Relaxed structures: YFeC

In YFeC, one Y atom in 8 was replaced by Sr, La or Lu. All runs used one cell of 24 atoms, in which the atoms and the lattice relaxed.

YFeC (P42/mmc), spin-polarized, relaxed in HSE06 (doubtful):
{"group": "P4_2/mmc", "cell": {"a": 3.803, "c": 6.866}, "sites": [["C", "2c", 0, 0.5, 0], ["Fe", "2b", 0.5, 0.5, 0], ["Y", "2e", 0, 0, 0.25]]}

YFeC (P42/mmc), spin-polarized, relaxed in HISS (doubtful):
{"group": "P4_2/mmc", "cell": {"a": 3.821, "c": 6.838}, "sites": [["C", "2c", 0, 0.5, 0], ["Fe", "2b", 0.5, 0.5, 0], ["Y", "2e", 0, 0, 0.25]]}

Sr substituting for Y in YFeC (P42/mmc), 1 in 8, spin-polarized, relaxed in r2SCAN:
{"group": "I-4m2", "cell": {"a": 7.401, "c": 14.18}, "sites": [["C", "8i", 0, 0.2484, 0.374], ["C", "8i", 0, 0.2597, 0.8707], ["Fe", "16j", 0.2438, 0.2502, 0.6281], ["Sr", "2a", 0, 0, 0], ["Y", "2b", 0, 0, 0.5], ["Y", "2c", 0, 0.5, 0.25], ["Y", "2d", 0, 0.5, 0.75], ["Y", "4e", 0, 0, 0.2499], ["Y", "4f", 0, 0.5, 0.0014]]}

Sr substituting for Y in YFeC (P42/mmc), 1 in 8, spin-polarized, relaxed in PBEsol:
{"group": "I-4m2", "cell": {"a": 7.248, "c": 13.88}, "sites": [["C", "8i", 0, 0.2461, 0.3724], ["C", "8i", 0, 0.2617, 0.8726], ["Fe", "16j", 0.2346, 0.2501, 0.6297], ["Sr", "2a", 0, 0, 0], ["Y", "2b", 0, 0, 0.5], ["Y", "2c", 0, 0.5, 0.25], ["Y", "2d", 0, 0.5, 0.75], ["Y", "4e", 0, 0, 0.2465], ["Y", "4f", 0, 0.5, 0.0021]]}

Sr substituting for Y in YFeC (P42/mmc), 1 in 8, spin-polarized, relaxed in r2SCAN+rVV10:
{"group": "I-4m2", "cell": {"a": 7.382, "c": 14.113}, "sites": [["C", "8i", 0, 0.2485, 0.374], ["C", "8i", 0, 0.2595, 0.8708], ["Fe", "16j", 0.2436, 0.2502, 0.6281], ["Sr", "2a", 0, 0, 0], ["Y", "2b", 0, 0, 0.5], ["Y", "2c", 0, 0.5, 0.25], ["Y", "2d", 0, 0.5, 0.75], ["Y", "4e", 0, 0, 0.2496], ["Y", "4f", 0, 0.5, 0.0014]]}

Sr substituting for Y in YFeC (P42/mmc), 1 in 8, spin-polarized, relaxed in HSE06 (doubtful):
{"group": "I-4m2", "cell": {"a": 7.598, "c": 14.006}, "sites": [["C", "8i", 0, 0.2484, 0.3747], ["C", "8i", 0, 0.2606, 0.8686], ["Fe", "16j", 0.2458, 0.2501, 0.6274], ["Sr", "2a", 0, 0, 0], ["Y", "2b", 0, 0, 0.5], ["Y", "2c", 0, 0.5, 0.25], ["Y", "2d", 0, 0.5, 0.75], ["Y", "4e", 0, 0, 0.25], ["Y", "4f", 0, 0.5, 0.5007]]}

Sr substituting for Y in YFeC (P42/mmc), 1 in 8, spin-polarized, relaxed in HISS (doubtful):
{"group": "I-4m2", "cell": {"a": 7.626, "c": 13.945}, "sites": [["C", "8i", 0, 0.2487, 0.3748], ["C", "8i", 0, 0.2605, 0.8684], ["Fe", "16j", 0.2461, 0.2501, 0.6275], ["Sr", "2a", 0, 0, 0], ["Y", "2b", 0, 0, 0.5], ["Y", "2c", 0, 0.5, 0.25], ["Y", "2d", 0, 0.5, 0.75], ["Y", "4e", 0, 0, 0.2503], ["Y", "4f", 0, 0.5, 0.501]]}

La substituting for Y in YFeC (P42/mmc), 1 in 8, spin-polarized, relaxed in r2SCAN:
{"group": "I-4m2", "cell": {"a": 7.383, "c": 14.143}, "sites": [["C", "8i", 0, 0.2493, 0.3749], ["C", "8i", 0, 0.2564, 0.8717], ["Fe", "16j", 0.2452, 0.2496, 0.6282], ["La", "2a", 0, 0, 0], ["Y", "2b", 0, 0, 0.5], ["Y", "2c", 0, 0.5, 0.25], ["Y", "2d", 0, 0.5, 0.75], ["Y", "4e", 0, 0, 0.2511], ["Y", "4f", 0, 0.5, 0.5]]}

La substituting for Y in YFeC (P42/mmc), 1 in 8, spin-polarized, relaxed in PBEsol:
{"group": "I-4m2", "cell": {"a": 7.25, "c": 13.869}, "sites": [["C", "8i", 0, 0.2484, 0.3738], ["C", "8i", 0, 0.2577, 0.872], ["Fe", "16j", 0.2418, 0.2497, 0.6281], ["La", "2a", 0, 0, 0], ["Y", "2b", 0, 0, 0.5], ["Y", "2c", 0, 0.5, 0.25], ["Y", "2d", 0, 0.5, 0.75], ["Y", "4e", 0, 0, 0.25], ["Y", "4f", 0, 0.5, 0.0007]]}

La substituting for Y in YFeC (P42/mmc), 1 in 8, spin-polarized, relaxed in r2SCAN+rVV10:
{"group": "I-4m2", "cell": {"a": 7.365, "c": 14.081}, "sites": [["C", "8i", 0, 0.2493, 0.3749], ["C", "8i", 0, 0.2565, 0.8717], ["Fe", "16j", 0.2452, 0.2496, 0.6281], ["La", "2a", 0, 0, 0], ["Y", "2b", 0, 0, 0.5], ["Y", "2c", 0, 0.5, 0.25], ["Y", "2d", 0, 0.5, 0.75], ["Y", "4e", 0, 0, 0.251], ["Y", "4f", 0, 0.5, 0]]}

La substituting for Y in YFeC (P42/mmc), 1 in 8, spin-polarized, relaxed in HSE06 (doubtful):
{"group": "I-4m2", "cell": {"a": 7.627, "c": 13.908}, "sites": [["C", "8i", 0, 0.2493, 0.3753], ["C", "8i", 0, 0.2565, 0.8717], ["Fe", "16j", 0.2462, 0.2495, 0.6276], ["La", "2a", 0, 0, 0], ["Y", "2b", 0, 0, 0.5], ["Y", "2c", 0, 0.5, 0.25], ["Y", "2d", 0, 0.5, 0.75], ["Y", "4e", 0, 0, 0.2514], ["Y", "4f", 0, 0.5, 0.5002]]}

La substituting for Y in YFeC (P42/mmc), 1 in 8, spin-polarized, relaxed in HISS (doubtful):
{"group": "I-4m2", "cell": {"a": 7.668, "c": 13.848}, "sites": [["C", "8i", 0, 0.2496, 0.3755], ["C", "8i", 0, 0.2566, 0.8712], ["Fe", "16j", 0.2465, 0.2494, 0.6274], ["La", "2a", 0, 0, 0], ["Y", "2b", 0, 0, 0.5], ["Y", "2c", 0, 0.5, 0.25], ["Y", "2d", 0, 0.5, 0.75], ["Y", "4e", 0, 0, 0.2516], ["Y", "4f", 0, 0.5, 0.5008]]}

Lu substituting for Y in YFeC (P42/mmc), 1 in 8, spin-polarized, relaxed in r2SCAN:
{"group": "I-4m2", "cell": {"a": 7.346, "c": 13.858}, "sites": [["C", "8i", 0, 0.2466, 0.877], ["C", "8i", 0, 0.2504, 0.3752], ["Fe", "16j", 0.2478, 0.2499, 0.1236], ["Lu", "2a", 0, 0, 0], ["Y", "2b", 0, 0, 0.5], ["Y", "2c", 0, 0.5, 0.25], ["Y", "2d", 0, 0.5, 0.75], ["Y", "4e", 0, 0, 0.2497], ["Y", "4f", 0, 0.5, 0.5001]]}

Lu substituting for Y in YFeC (P42/mmc), 1 in 8, spin-polarized, relaxed in PBEsol:
{"group": "I-4m2", "cell": {"a": 7.227, "c": 13.595}, "sites": [["C", "8i", 0, 0.2462, 0.8767], ["C", "8i", 0, 0.2509, 0.3756], ["Fe", "16j", 0.2461, 0.2499, 0.1233], ["Lu", "2a", 0, 0, 0], ["Y", "2b", 0, 0, 0.5], ["Y", "2c", 0, 0.5, 0.25], ["Y", "2d", 0, 0.5, 0.75], ["Y", "4e", 0, 0, 0.2502], ["Y", "4f", 0, 0.5, 0.5005]]}

Lu substituting for Y in YFeC (P42/mmc), 1 in 8, spin-polarized, relaxed in r2SCAN+rVV10:
{"group": "I-4m2", "cell": {"a": 7.329, "c": 13.793}, "sites": [["C", "8i", 0, 0.2465, 0.8769], ["C", "8i", 0, 0.2505, 0.3752], ["Fe", "16j", 0.2477, 0.2499, 0.1235], ["Lu", "2a", 0, 0, 0], ["Y", "2b", 0, 0, 0.5], ["Y", "2c", 0, 0.5, 0.25], ["Y", "2d", 0, 0.5, 0.75], ["Y", "4e", 0, 0, 0.2498], ["Y", "4f", 0, 0.5, 0.5001]]}

Lu substituting for Y in YFeC (P42/mmc), 1 in 8, spin-polarized, relaxed in HSE06 (doubtful):
{"group": "I-4m2", "cell": {"a": 7.601, "c": 13.67}, "sites": [["C", "8i", 0, 0.2474, 0.8768], ["C", "8i", 0, 0.2502, 0.3748], ["Fe", "16j", 0.2492, 0.2499, 0.1243], ["Lu", "2a", 0, 0, 0], ["Y", "2b", 0, 0, 0.5], ["Y", "2c", 0, 0.5, 0.25], ["Y", "2d", 0, 0.5, 0.75], ["Y", "4e", 0, 0, 0.2493], ["Y", "4f", 0, 0.5, 0.0003]]}

Lu substituting for Y in YFeC (P42/mmc), 1 in 8, spin-polarized, relaxed in HISS (doubtful):
{"group": "I-4m2", "cell": {"a": 7.633, "c": 13.616}, "sites": [["C", "8i", 0, 0.2473, 0.877], ["C", "8i", 0, 0.2502, 0.3747], ["Fe", "16j", 0.2493, 0.2499, 0.1243], ["Lu", "2a", 0, 0, 0], ["Y", "2b", 0, 0, 0.5], ["Y", "2c", 0, 0.5, 0.25], ["Y", "2d", 0, 0.5, 0.75], ["Y", "4e", 0, 0, 0.2493], ["Y", "4f", 0, 0.5, 0.0005]]}
